Relaxed structures: Fm-3m Pt(111) on P21 AsS2(100)

12 cells of Pt(111) on 1 of AsS2(100), with [01-1] along [001]; the film is strained by +3.7% and −4.9% in the plane and +0.7% along its normal. The learned potential PET-MAD placed the film on the substrate, for up to three pairs of terminations. DFT then relaxed up to 6 Å on each side of the interface, with the rest of the substrate held and the rest of the film rigid, and the same atoms of each slab alone.

The interface (As32Pt72S64), relaxed in r2SCAN+rVV10:
168
Lattice="7.9422 0 0 0 9.996 0 0 0 53.76" pbc="T T F"
As 3.018 2.952 6.857
S 3.28 5.033 7.663
S 4.97 2.151 7.821
S 6.808 5.016 8.009
S 4.74 0.194 8.325
S 1.278 2.417 8.277
As 6.959 7.226 8.5
S 1.325 0.406 8.623
As 4.924 4.833 9.307
S 5.075 7.084 9.767
As 3.137 0.034 10.025
S 0.789 7.188 9.957
As 0.93 5.042 10.563
S 3.222 2.139 10.777
S 6.777 2.114 10.786
As 7.016 9.877 11.127
S 2.778 5.267 11.923
S 7.201 4.965 12.193
As 4.986 2.116 12.262
S 5.196 9.893 12.546
S 0.873 9.88 12.553
S 2.763 7.077 12.86
As 0.973 2.047 13.138
S 7.155 6.784 13.097
S 2.84 1.786 14.507
As 1.08 7.045 14.467
S 7.232 2.079 14.744
S 1.179 4.882 15.052
S 4.798 4.895 15.058
As 5.019 7.113 15.399
S 2.787 9.935 15.372
S 7.184 0.228 15.598
As 2.977 4.862 16.49
S 3.215 7.079 16.877
S 6.792 7.107 16.89
As 1.083 9.951 16.985
As 6.912 4.953 17.476
S 1.204 2.109 17.572
S 4.781 2.081 17.584
As 5.019 9.86 17.971
S 0.812 5.226 18.863
As 2.976 2.115 19.062
S 5.209 4.937 19.089
S 3.197 9.893 19.403
S 6.816 9.88 19.409
S 0.764 7.077 19.717
As 6.916 2.047 19.994
S 5.156 6.784 19.954
As 7.023 7.045 21.324
S 0.841 1.786 21.364
S 5.233 2.079 21.601
S 2.799 4.895 21.915
S 7.123 4.882 21.909
S 0.788 9.935 22.229
As 3.021 7.113 22.256
S 5.185 0.228 22.455
As 0.978 4.862 23.347
S 1.216 7.079 23.734
S 4.793 7.107 23.746
As 7.026 9.951 23.842
As 4.914 4.953 24.333
S 2.782 2.081 24.441
S 7.147 2.109 24.428
As 3.02 9.86 24.828
S 6.755 5.226 25.72
As 0.977 2.115 25.919
S 3.21 4.937 25.946
S 1.199 9.893 26.26
S 4.817 9.88 26.266
S 6.707 7.077 26.574
S 3.157 6.784 26.811
As 4.917 2.047 26.851
S 6.784 1.786 28.221
As 5.024 7.045 28.18
S 3.234 2.079 28.458
S 0.802 4.947 28.813
S 5.13 4.905 28.833
S 6.74 9.936 29.091
S 3.22 0.206 29.273
As 1.181 7.124 29.26
As 6.931 4.959 30.25
S 7.254 7.201 30.597
As 5.03 0.066 30.718
S 0.66 2.45 30.773
S 2.849 6.923 30.893
S 5.138 2.191 31.25
As 2.762 4.764 31.51
As 1.074 0.59 31.607
S 4.626 4.899 33.109
S 7 9.974 33.12
S 2.68 1.61 33.197
S 1.027 4.92 33.197
S 5.309 6.859 33.185
As 6.59 2.226 33.298
As 3.07 9.362 33.55
S 1.268 6.963 33.67
Pt 4.135 4.556 35.326
Pt 2.796 2.032 35.431
Pt 5.452 2.124 35.397
Pt 1.467 4.403 35.437
Pt 5.394 7.1 35.429
Pt 6.85 9.655 35.395
Pt 0.139 2.079 35.501
Pt 2.735 6.981 35.475
Pt 1.558 9.564 35.522
Pt 6.775 4.588 35.609
Pt 0.066 7.143 35.561
Pt 4.225 9.616 35.567
Pt 4.135 2.938 37.697
Pt 2.797 5.396 37.743
Pt 0.191 0.432 37.797
Pt 5.491 0.428 37.787
Pt 6.78 2.913 37.843
Pt 1.489 2.966 37.802
Pt 0.152 5.439 37.837
Pt 5.431 5.432 37.806
Pt 4.097 7.89 37.753
Pt 6.764 7.934 37.76
Pt 2.834 0.461 37.856
Pt 1.476 7.942 37.866
Pt 4.123 6.34 40.046
Pt 5.445 8.832 40.049
Pt 6.787 1.348 40.084
Pt 1.492 1.364 40.073
Pt 4.151 1.366 40.057
Pt 5.45 3.842 40.057
Pt 0.161 3.851 40.09
Pt 2.818 3.853 40.066
Pt 1.483 6.332 40.075
Pt 6.77 6.359 40.081
Pt 2.813 8.846 40.089
Pt 0.149 8.856 40.08
Pt 0.161 2.257 42.328
Pt 2.809 2.257 42.328
Pt 5.456 2.257 42.328
Pt 1.485 4.756 42.328
Pt 4.132 4.756 42.328
Pt 6.78 4.756 42.328
Pt 0.161 7.255 42.328
Pt 2.809 7.255 42.328
Pt 5.456 7.255 42.328
Pt 1.485 9.754 42.328
Pt 4.132 9.754 42.328
Pt 6.78 9.754 42.328
Pt 0.164 0.6 44.589
Pt 2.812 0.6 44.589
Pt 5.459 0.6 44.589
Pt 1.488 3.099 44.589
Pt 4.135 3.099 44.589
Pt 6.783 3.099 44.589
Pt 0.164 5.598 44.589
Pt 2.812 5.598 44.589
Pt 5.459 5.598 44.589
Pt 1.488 8.097 44.589
Pt 4.135 8.097 44.589
Pt 6.783 8.097 44.589
Pt 1.491 1.431 46.892
Pt 4.138 1.431 46.892
Pt 6.785 1.431 46.892
Pt 0.167 3.93 46.892
Pt 2.814 3.93 46.892
Pt 5.462 3.93 46.892
Pt 1.491 6.429 46.892
Pt 4.138 6.429 46.892
Pt 6.785 6.429 46.892
Pt 0.167 8.928 46.892
Pt 2.814 8.928 46.892
Pt 5.462 8.928 46.892

The strained slab of Fm-3m Pt(111) alone (Pt72), relaxed in r2SCAN+rVV10:
72
Lattice="7.9422 0 0 0 9.996 0 0 0 25.6" pbc="T T F"
Pt 0.15 1.937 7.137
Pt 2.797 1.936 7.137
Pt 5.445 1.936 7.137
Pt 1.473 4.435 7.137
Pt 4.121 4.435 7.137
Pt 6.768 4.435 7.137
Pt 0.15 6.934 7.137
Pt 2.797 6.934 7.137
Pt 5.445 6.934 7.137
Pt 1.473 9.433 7.137
Pt 4.121 9.433 7.137
Pt 6.768 9.433 7.137
Pt 0.149 0.412 9.43
Pt 2.796 0.411 9.43
Pt 5.444 0.411 9.43
Pt 1.473 2.911 9.43
Pt 4.12 2.91 9.43
Pt 6.768 2.91 9.43
Pt 0.149 5.41 9.43
Pt 2.796 5.409 9.43
Pt 5.444 5.409 9.43
Pt 1.473 7.909 9.43
Pt 4.12 7.908 9.43
Pt 6.768 7.908 9.43
Pt 1.472 1.323 11.681
Pt 4.119 1.322 11.681
Pt 6.767 1.323 11.681
Pt 0.148 3.822 11.681
Pt 2.796 3.822 11.681
Pt 5.443 3.821 11.681
Pt 1.472 6.321 11.681
Pt 4.119 6.321 11.681
Pt 6.767 6.321 11.681
Pt 0.148 8.82 11.681
Pt 2.796 8.82 11.681
Pt 5.443 8.819 11.681
Pt 0.149 2.188 13.93
Pt 2.796 2.188 13.93
Pt 5.443 2.188 13.93
Pt 1.472 4.687 13.93
Pt 4.12 4.687 13.93
Pt 6.767 4.687 13.93
Pt 0.149 7.186 13.93
Pt 2.796 7.186 13.93
Pt 5.443 7.186 13.93
Pt 1.472 9.685 13.93
Pt 4.12 9.685 13.93
Pt 6.767 9.685 13.93
Pt 0.151 0.531 16.191
Pt 2.799 0.531 16.191
Pt 5.446 0.531 16.191
Pt 1.475 3.03 16.191
Pt 4.122 3.03 16.191
Pt 6.77 3.03 16.191
Pt 0.151 5.529 16.191
Pt 2.799 5.529 16.191
Pt 5.446 5.529 16.191
Pt 1.475 8.028 16.191
Pt 4.122 8.028 16.191
Pt 6.77 8.028 16.191
Pt 1.478 1.363 18.494
Pt 4.125 1.363 18.494
Pt 6.773 1.363 18.494
Pt 0.154 3.861 18.494
Pt 2.802 3.861 18.494
Pt 5.449 3.861 18.494
Pt 1.478 6.36 18.494
Pt 4.125 6.36 18.494
Pt 6.773 6.36 18.494
Pt 0.154 8.86 18.494
Pt 2.802 8.86 18.494
Pt 5.449 8.86 18.494
